Relaxed surfaces of MoBaTa2O6 (P-62m)

Miller indices refer to the conventional cell with roughly a = 5.0 Å, c = 6.7 Å. A slab's termination, or an adsorbate's site, needn't be the most stable one. Unless it was free, the lattice is the bulk crystal's, which may come from another functional.

A (0001) slab (4 Ba, 4 Mo, 24 O and 8 Ta atoms), relaxed in r2SCAN:
40
Lattice="5.0087 0 0 0 8.6753 0 0 0 29.2044" pbc="T T F"
Ba 0.027 0 8.19
O 1.706 0 9.986
O 4.158 1.441 9.983
O 1.645 2.824 9.998
O 4.208 4.338 10
O 1.645 5.852 9.998
O 4.158 7.234 9.983
Ta 5.008 2.906 11.231
Mo 2.5 4.338 11.197
Ta 5.008 5.769 11.231
Mo 0.003 0 11.289
Ta 2.502 1.46 11.266
Ta 2.502 7.215 11.266
O 1.713 0 12.538
O 4.16 1.491 12.527
O 1.653 2.886 12.501
O 4.185 4.338 12.494
O 1.653 5.789 12.501
O 4.16 7.184 12.527
Ba 5.007 0 14.625
Ba 2.503 4.338 14.58
O 1.681 0 16.711
O 4.157 1.451 16.703
O 1.656 2.847 16.677
O 4.217 4.338 16.666
O 1.656 5.829 16.677
O 4.157 7.224 16.703
Ta 5.006 2.877 17.938
Mo 2.507 4.338 17.916
Ta 5.006 5.798 17.938
Mo 5.004 0 18.007
Ta 2.504 1.432 17.973
Ta 2.504 7.244 17.973
O 1.704 0 19.205
O 4.149 1.514 19.207
O 1.654 2.896 19.222
O 4.21 4.338 19.219
O 1.654 5.779 19.222
O 4.149 7.161 19.207
Ba 2.531 4.338 21.014

A (0001) slab (2 Ba, 2 Mo, 12 O and 4 Ta atoms), relaxed in r2SCAN with the first 7 atoms held:
20
Lattice="5.0087 0 0 -2.5043 4.3376 0 0 0 27.1194" pbc="T T F"
Ba 0 0 12.517
O 1.703 0 14.602
O -0.852 1.475 14.602
O 1.653 2.863 14.602
Mo 0 0 15.868
Ta 2.504 1.446 15.868
Ta 0 2.892 15.868
O 1.69 0 8.034
O -0.845 1.463 8.034
O 1.659 2.874 8.034
Mo 0 0 9.2
Ta 2.504 1.446 9.205
Ta 0 2.892 9.205
O 1.678 0 10.487
O -0.839 1.453 10.487
O 1.665 2.885 10.487
O 1.694 0 17.145
O -0.847 1.467 17.145
O 1.657 2.871 17.145
Ba 0 0 19.136

A (10-11) slab (6 Ba, 6 Mo, 36 O and 12 Ta atoms), relaxed in r2SCAN:
60
Lattice="5.0087 0 0 0 15.9668 0 0 0 26.7245" pbc="T T F"
Mo 0.456 15.728 7.724
O 1.544 1.102 8.377
O 4.166 14.407 8.374
O 4.384 9.048 8.645
O 1.605 6.565 8.696
Ta 2.523 15.346 9.173
Ta 0.125 7.556 9.423
O 4.133 5.704 9.619
O 1.676 13.516 9.571
Ba 2.597 10.717 9.674
Ba 4.876 2.817 9.761
O 3.97 0.446 10.1
Ta 4.993 14.57 10.317
O 1.544 8.39 10.447
Ta 2.45 6.493 10.509
O 4.203 12.666 10.756
O 1.697 4.616 10.895
O 1.618 15.578 11.009
O 4.074 7.571 11.173
Mo 2.503 13.691 11.496
Mo 4.987 5.641 11.646
O 1.661 11.816 11.988
O 4.159 3.741 12.133
O 4.214 14.712 12.229
O 1.712 6.606 12.405
Ta 5.007 12.87 12.678
Ta 2.509 4.787 12.844
O 4.153 11.042 13.152
O 1.646 2.972 13.305
Ba 2.583 0.457 13.362
Ba 0.165 8.44 13.362
O 1.646 13.908 13.42
O 4.153 5.838 13.573
Ta 2.509 12.092 13.88
Ta 5.007 4.01 14.047
O 1.712 10.274 14.32
O 4.214 2.168 14.495
O 4.159 13.139 14.592
O 1.661 5.064 14.736
Mo 4.987 11.238 15.079
Mo 2.503 3.189 15.228
O 4.074 9.309 15.551
O 1.618 1.302 15.716
O 1.697 12.264 15.829
O 4.203 4.214 15.968
Ta 2.45 10.386 16.215
O 1.544 8.49 16.277
Ta 4.993 2.31 16.408
O 3.97 0.467 16.624
Ba 4.876 14.063 16.963
Ba 2.597 6.163 17.05
O 4.133 11.176 17.105
O 1.676 3.364 17.154
Ta 0.125 9.324 17.301
Ta 2.523 1.533 17.551
O 1.605 10.315 18.028
O 4.384 7.832 18.079
O 1.544 15.778 18.348
O 4.166 2.473 18.351
Mo 0.456 1.152 19

A (11-23) slab (7 Ba, 7 Mo, 42 O and 14 Ta atoms), relaxed in r2SCAN with the first 30 atoms held:
70
Lattice="8.6753 0 0 4.3376 10.068 0 0 0 28.1144" pbc="T T F"
Ba 4.338 4.824 11.879
Ta 5.784 8.923 12.712
Mo 8.675 8.923 12.712
Ta 11.567 8.923 12.712
O 5.813 6.847 12.868
O 8.675 6.809 12.901
O 11.538 6.847 12.868
O 2.863 0.334 13.09
O 5.813 0.334 13.09
O 8.675 0.296 13.124
Ba 8.675 2.955 13.546
Mo 4.338 7.054 14.379
Ta 7.229 7.054 14.379
Ta 10.121 7.054 14.379
O 7.2 4.978 14.535
O 10.15 4.978 14.535
O 4.338 4.941 14.568
O 5.813 8.533 14.757
O 8.675 8.495 14.791
O 11.538 8.533 14.757
Ba 4.338 1.086 15.213
Ta 2.892 5.186 16.047
Ta 5.784 5.186 16.047
Mo 8.675 5.186 16.047
O 2.863 3.109 16.202
O 5.813 3.109 16.202
O 8.675 3.072 16.236
O 7.2 6.664 16.425
O 10.15 6.664 16.425
O 4.338 6.626 16.458
O 8.675 2.8 8.259
Mo 4.338 2.499 9.444
O 4.338 0.541 9.553
O 1.47 0.766 9.565
O 7.206 0.766 9.565
Ta 1.405 2.786 9.621
Ta 7.27 2.786 9.621
O 2.936 4.044 9.657
O 5.74 4.044 9.657
Ba 8.675 6.663 10.302
O 8.675 4.097 10.39
Ta 2.878 0.715 11.05
Ta 5.797 0.715 11.05
Mo 8.675 0.744 11.077
O 7.212 8.709 11.198
O 10.139 8.709 11.198
O 4.338 8.7 11.269
O 4.338 2.142 11.458
O 1.522 2.214 11.549
O 7.154 2.214 11.549
Ba 4.338 9.134 17.11
Mo 4.338 3.281 17.694
Ta 1.453 3.367 17.703
Ta 7.222 3.367 17.703
O 4.338 1.067 17.822
O 1.351 1.309 17.884
O 7.324 1.309 17.884
O 2.869 4.774 18.124
O 5.806 4.774 18.124
O 8.675 4.782 18.113
Ba 8.675 7.398 18.521
O 6.875 9.145 18.985
O 10.476 9.145 18.985
Ta 2.793 0.881 19.206
Ta 5.882 0.881 19.206
Mo 8.675 1.793 19.465
O 4.338 1.216 20.41
O 1.6 1.59 20.547
O 7.075 1.59 20.547
Ba 4.338 3.9 20.531

A (11-23) slab (7 Ba, 7 Mo, 42 O and 14 Ta atoms), relaxed in r2SCAN with the first 30 atoms held:
70
Lattice="8.6753 0 0 4.3376 10.068 0 0 0 28.1144" pbc="T T F"
Ba 4.338 4.824 11.879
Ta 5.784 8.923 12.712
Mo 8.675 8.923 12.712
Ta 11.567 8.923 12.712
O 5.813 6.847 12.868
O 8.675 6.809 12.901
O 11.538 6.847 12.868
O 2.863 0.334 13.09
O 5.813 0.334 13.09
O 8.675 0.296 13.124
Ba 8.675 2.955 13.546
Mo 4.338 7.054 14.379
Ta 7.229 7.054 14.379
Ta 10.121 7.054 14.379
O 7.2 4.978 14.535
O 10.15 4.978 14.535
O 4.338 4.941 14.568
O 5.813 8.533 14.757
O 8.675 8.495 14.791
O 11.538 8.533 14.757
Ba 4.338 1.086 15.213
Ta 2.892 5.186 16.047
Ta 5.784 5.186 16.047
Mo 8.675 5.186 16.047
O 2.863 3.109 16.202
O 5.813 3.109 16.202
O 8.675 3.072 16.236
O 7.2 6.664 16.425
O 10.15 6.664 16.425
O 4.338 6.626 16.458
O 8.675 2.794 8.248
Mo 4.338 2.506 9.452
O 4.338 0.55 9.556
O 1.466 0.757 9.566
O 7.21 0.757 9.566
Ta 1.402 2.779 9.615
Ta 7.274 2.779 9.615
O 2.927 4.047 9.683
O 5.748 4.047 9.683
Ba 8.675 6.652 10.298
O 8.675 4.105 10.383
Ta 2.876 0.715 11.048
Ta 5.799 0.715 11.048
Mo 8.675 0.741 11.077
O 7.213 8.709 11.2
O 10.138 8.709 11.2
O 4.338 8.7 11.27
O 4.338 2.144 11.46
O 1.516 2.21 11.546
O 7.159 2.21 11.546
Ba 4.338 9.13 17.119
Mo 4.338 3.284 17.699
Ta 1.452 3.368 17.703
Ta 7.223 3.368 17.703
O 4.338 1.056 17.823
O 1.356 1.311 17.877
O 7.32 1.311 17.877
O 2.865 4.77 18.127
O 5.81 4.77 18.127
O 8.675 4.786 18.113
Ba 8.675 7.4 18.522
O 6.854 9.135 18.991
O 10.496 9.135 18.991
Ta 2.791 0.871 19.196
Ta 5.885 0.871 19.196
Mo 8.675 1.802 19.459
O 4.338 1.17 20.41
O 1.627 1.657 20.526
O 7.049 1.657 20.526
Ba 4.338 3.82 20.577
